Relaxed crystal structures

Sc3AsSe6 (P63/mcm), relaxed in r2SCAN+rVV10:
{"group": "P6_3/mcm", "cell": {"a": 6.575, "c": 13.155}, "sites": [["Sc", "2a", 0, 0, 0.25], ["Sc", "4d", "1/3", "2/3", 0], ["As", "2b", 0, 0, 0], ["Se", "12k", 0.3273, 0, 0.1185]]}

Sc3AsSe6 (C2/m), relaxed in r2SCAN+rVV10:
{"group": "C2/m", "cell": {"a": 6.598, "b": 11.572, "c": 12.908, "beta": 100.05}, "sites": [["Sc", "4g", 0, 0.3374, 0], ["Sc", "8j", 0.753, 0.3342, 0.2528], ["As", "4i", 0.7608, 0, 0.2832], ["Se", "4i", 0.3626, 0, 0.1204], ["Se", "8j", 0.3751, 0.3244, 0.1225], ["Se", "4i", 0.1231, 0, 0.3723], ["Se", "8j", 0.6307, 0.1638, 0.3727]]}

Sc3AsSe6 (C2/c), relaxed in r2SCAN+rVV10:
{"group": "C2/c", "cell": {"a": 7.644, "b": 23.172, "c": 6.676, "beta": 124.85}, "sites": [["Sc", "4e", 0, 0.1241, 0.25], ["Sc", "4e", 0, 0.2893, 0.25], ["Sc", "4e", 0, 0.625, 0.25], ["As", "4e", 0, 0.4483, 0.25], ["Se", "8f", 0.243, 0.454, 0.7399], ["Se", "8f", 0.2437, 0.3753, 0.2491], ["Se", "8f", 0.2482, 0.292, 0.7429]]}

Sc3AsSe6 (F222), relaxed in r2SCAN+rVV10:
{"group": "F222", "cell": {"a": 10.755, "b": 7.774, "c": 23.249}, "sites": [["Sc", "8g", 0, 0, 0.0808], ["As", "8g", 0, 0, 0.2316], ["Sc", "8h", 0.25, 0.25, 0.0014], ["Sc", "8h", 0.25, 0.25, 0.6667], ["Se", "8f", 0, 0.2476, 0], ["Se", "16k", 0.0019, 0.2393, 0.1646], ["Se", "8i", 0.25, -0.0093, 0.25], ["Se", "16k", 0.2512, -0.0061, 0.081]]}

Sc3AsSe6 (C2), relaxed in r2SCAN+rVV10:
{"group": "C2", "cell": {"a": 7.744, "b": 10.859, "c": 12.251, "beta": 108.19}, "sites": [["Sc", "4c", 0.0823, 0, 0.1615], ["Sc", "4c", 0.2515, 0.2505, 0.0028], ["Sc", "4c", 0.9131, 0.2446, 0.3309], ["As", "4c", 0.2268, 0.0172, 0.4627], ["Se", "4c", 0.2481, 0.0005, -0.0006], ["Se", "4c", 0.4036, -0.0027, 0.3298], ["Se", "4c", 0.9196, 0.9992, 0.3264], ["Se", "4c", 0.2402, 0.2395, 0.4936], ["Se", "4c", 0.0745, 0.2501, 0.1621], ["Se", "4c", 0.0847, 0.7507, 0.1614]]}

Sc3AsSe6 (C2221), relaxed in r2SCAN+rVV10:
{"group": "C222_1", "cell": {"a": 10.857, "b": 23.277, "c": 7.751}, "sites": [["Sc", "8c", 0.7493, 0.0807, -0.0014], ["Sc", "4b", 0, 0.0015, 0.25], ["Sc", "4b", 0, 0.4987, 0.25], ["Sc", "4b", 0, 0.6662, 0.25], ["Sc", "4b", 0, 0.8354, 0.25], ["As", "8c", 0.7684, 0.2315, 0.9898], ["Se", "8c", 0.7493, 0.0003, 0.2483], ["Se", "8c", 0.7502, 0.1652, 0.2347], ["Se", "8c", 0.7525, 0.1629, 0.7533], ["Se", "8c", 0.9905, 0.2475, 0.9926], ["Se", "8c", -0.0015, 0.0804, 0.9954], ["Se", "8c", 0.499, 0.0813, 0.0061]]}

Sc3AsSe6 (Cm), relaxed in r2SCAN+rVV10:
{"group": "Cm", "cell": {"a": 16.704, "b": 3.823, "c": 7.823, "beta": 100.95}, "sites": [["Sc", "2a", 0, 0, 0], ["Sc", "2a", 0.6585, 0, 0.8235], ["Sc", "2a", 0.326, 0, 0.1452], ["As", "2a", 0.3039, 0, 0.6011], ["Se", "2a", 0.1642, 0, 0.0708], ["Se", "2a", 0.8289, 0, 0.9064], ["Se", "2a", 0.5031, 0, 0.7597], ["Se", "2a", 0.4833, 0, 0.2295], ["Se", "2a", 0.1611, 0, 0.5665], ["Se", "2a", 0.8476, 0, 0.4175]]}

Sc3AsSe6 (C2/c), relaxed in r2SCAN+rVV10:
{"group": "C2/c", "cell": {"a": 7.721, "b": 10.868, "c": 23.288, "beta": 89.78}, "sites": [["Sc", "4a", 0, 0, 0], ["Sc", "4b", 0, 0.5, 0], ["Sc", "8f", 0.7515, 0.7495, 0.0807], ["Sc", "8f", 0.4976, 0.9941, 0.1654], ["As", "8f", 0.7453, 0.7667, 0.2312], ["Se", "8f", -0.001, 0.7527, -0.0003], ["Se", "8f", 0.9892, 0.7462, 0.1649], ["Se", "8f", 0.5056, 0.7491, 0.1631], ["Se", "8f", 0.7437, 0.9888, 0.2468], ["Se", "8f", 0.7464, -0.0007, 0.0814], ["Se", "8f", 0.751, 0.5005, 0.0809]]}

Sc3AsSe6 (P-1), relaxed in r2SCAN+rVV10:
{"group": "P-1", "cell": {"a": 6.667, "b": 6.669, "c": 23.302, "alpha": 89.99, "beta": 89.71, "gamma": 109.01}, "sites": [["Sc", "2i", 0.2493, -0.0001, 0.0411], ["Sc", "2i", 0.2479, 0.0016, 0.2035], ["Sc", "2i", 0.7479, -0.0009, 0.1244], ["Sc", "2i", 0.2472, 0.4995, 0.1217], ["Sc", "2i", 0.2382, 0.5037, 0.2879], ["Sc", "2i", 0.2487, 0.5117, 0.4559], ["As", "2i", 0.2589, 0.9787, 0.3537], ["As", "2i", 0.768, 0.4866, 0.393], ["Se", "2i", 0.5017, 0.7568, 0.0427], ["Se", "2i", 0.9964, 0.2426, 0.0426], ["Se", "2i", 0.4954, 0.2471, 0.122], ["Se", "2i", 0.001, 0.7528, 0.1223], ["Se", "2i", 0.4902, 0.7433, 0.2039], ["Se", "2i", 0.0009, 0.2534, 0.2037], ["Se", "2i", 0.482, 0.2421, 0.2876], ["Se", "2i", 0.0012, 0.7577, 0.286], ["Se", "2i", 0.4823, 0.757, 0.3681], ["Se", "2i", 0.993, 0.2684, 0.3755], ["Se", "2i", 0.507, 0.2601, 0.459], ["Se", "2i", 0.986, 0.7441, 0.4617]]}

Sc3AsSe6 (C2/m), relaxed in r2SCAN+rVV10:
{"group": "C2/m", "cell": {"a": 6.614, "b": 11.816, "c": 12.706, "beta": 99.79}, "sites": [["Sc", "4g", 0, 0.1624, 0], ["Sc", "8j", 0.2369, 0.3441, 0.2462], ["As", "4h", 0, 0.3228, 0.5], ["Se", "4i", 0.1159, 0, 0.8738], ["Se", "4i", 0.3789, 0, 0.6348], ["Se", "8j", 0.1249, 0.1813, 0.3778], ["Se", "8j", 0.1302, 0.3202, 0.8754]]}

Sc3AsSe6 (P1), relaxed in r2SCAN+rVV10:
{"group": "P1", "cell": {"a": 6.684, "b": 6.671, "c": 11.592, "alpha": 90.07, "beta": 89.4, "gamma": 110.12}, "sites": [["Sc", "1a", 0.5, 0, 0], ["Sc", "1a", -0.0012, 0.5009, -0.0007], ["Sc", "1a", -0.001, 0.0026, 0.1647], ["Sc", "1a", -0.0121, 0.5043, 0.3306], ["Sc", "1a", -0.0078, 0.5119, 0.6666], ["Sc", "1a", 0.0055, 0.0017, 0.8413], ["As", "1a", 0.0086, 0.9768, 0.4747], ["As", "1a", 0.5182, 0.4793, 0.5349], ["Se", "1a", 0.2532, 0.2493, -0.0009], ["Se", "1a", 0.7486, 0.7534, 0], ["Se", "1a", 0.2435, 0.7495, 0.1622], ["Se", "1a", 0.7492, 0.2484, 0.1621], ["Se", "1a", 0.2296, 0.2484, 0.3325], ["Se", "1a", 0.7512, 0.7522, 0.3292], ["Se", "1a", 0.2325, 0.7585, 0.4929], ["Se", "1a", 0.7354, 0.2617, 0.5063], ["Se", "1a", 0.2334, 0.2585, 0.664], ["Se", "1a", 0.7441, 0.7465, 0.6713], ["Se", "1a", 0.2461, 0.7552, 0.8352], ["Se", "1a", 0.759, 0.2455, 0.8363]]}

Sc3AsSe6 (P-1), relaxed in r2SCAN+rVV10:
{"group": "P-1", "cell": {"a": 6.667, "b": 6.668, "c": 46.626, "alpha": 89.92, "beta": 89.78, "gamma": 108.99}, "sites": [["Sc", "2i", 0.4993, 0.7496, 0.0206], ["Sc", "2i", -0.002, 0.7487, 0.0607], ["Sc", "2i", 0.498, 0.2487, 0.062], ["Sc", "2i", 0.4967, 0.7478, 0.1022], ["Sc", "2i", 0.9954, 0.747, 0.1433], ["Sc", "2i", 0.4943, 0.746, 0.1849], ["Sc", "2i", 0.9936, 0.2464, 0.1835], ["Sc", "2i", 0.9946, 0.7483, 0.2244], ["Sc", "2i", 0.9851, 0.2501, 0.2666], ["Sc", "2i", 0.9955, 0.2576, 0.3506], ["Sc", "2i", 0.4986, 0.2346, 0.3945], ["Sc", "2i", 0.5114, 0.248, 0.4781], ["As", "2i", 0.0059, 0.725, 0.2995], ["As", "2i", 0.5149, 0.2327, 0.319], ["As", "2i", 0.9791, 0.2602, 0.4261], ["As", "2i", 0.4862, 0.7676, 0.4464], ["Se", "2i", 0.2562, 0.0023, 0.0211], ["Se", "2i", 0.7425, 0.4968, 0.0211], ["Se", "2i", 0.252, 0.5026, 0.0614], ["Se", "2i", 0.744, 0.9947, 0.0614], ["Se", "2i", 0.244, 0.9909, 0.1015], ["Se", "2i", 0.7494, 0.5047, 0.1015], ["Se", "2i", 0.248, 0.504, 0.144], ["Se", "2i", 0.7425, 0.9898, 0.144], ["Se", "2i", 0.2418, 0.994, 0.1837], ["Se", "2i", 0.7475, 0.4997, 0.1839], ["Se", "2i", 0.2369, 0.4899, 0.2246], ["Se", "2i", 0.7476, 0.0001, 0.2245], ["Se", "2i", 0.2288, 0.9884, 0.2665], ["Se", "2i", 0.7482, 0.5042, 0.2656], ["Se", "2i", 0.2292, 0.503, 0.3067], ["Se", "2i", 0.7401, 0.0146, 0.3104], ["Se", "2i", 0.2542, 0.0064, 0.352], ["Se", "2i", 0.7329, 0.4902, 0.3533], ["Se", "2i", 0.2402, 0.4861, 0.3932], ["Se", "2i", 0.7611, 0.0021, 0.3919], ["Se", "2i", 0.265, 0.9906, 0.4384], ["Se", "2i", 0.7559, 0.4812, 0.4343], ["Se", "2i", 0.2604, 0.5068, 0.4793], ["Se", "2i", 0.7442, 0.9858, 0.4805]]}

Sc3AsSe6 (C2/m), relaxed in r2SCAN+rVV10:
{"group": "C2/m", "cell": {"a": 13.282, "b": 7.731, "c": 9.758, "beta": 90.24}, "sites": [["Sc", "4i", 0.0792, 0, 0.8368], ["Sc", "8j", 0.1626, 0.2481, 0.1668], ["As", "4i", 0.2507, 0, 0.5608], ["Se", "4g", 0, 0.2484, 0], ["Se", "4i", 0.0848, 0, 0.316], ["Se", "4i", 0.2498, 0, 0.0001], ["Se", "4i", 0.4136, 0, 0.6787], ["Se", "8j", 0.1696, 0.2418, 0.6789]]}
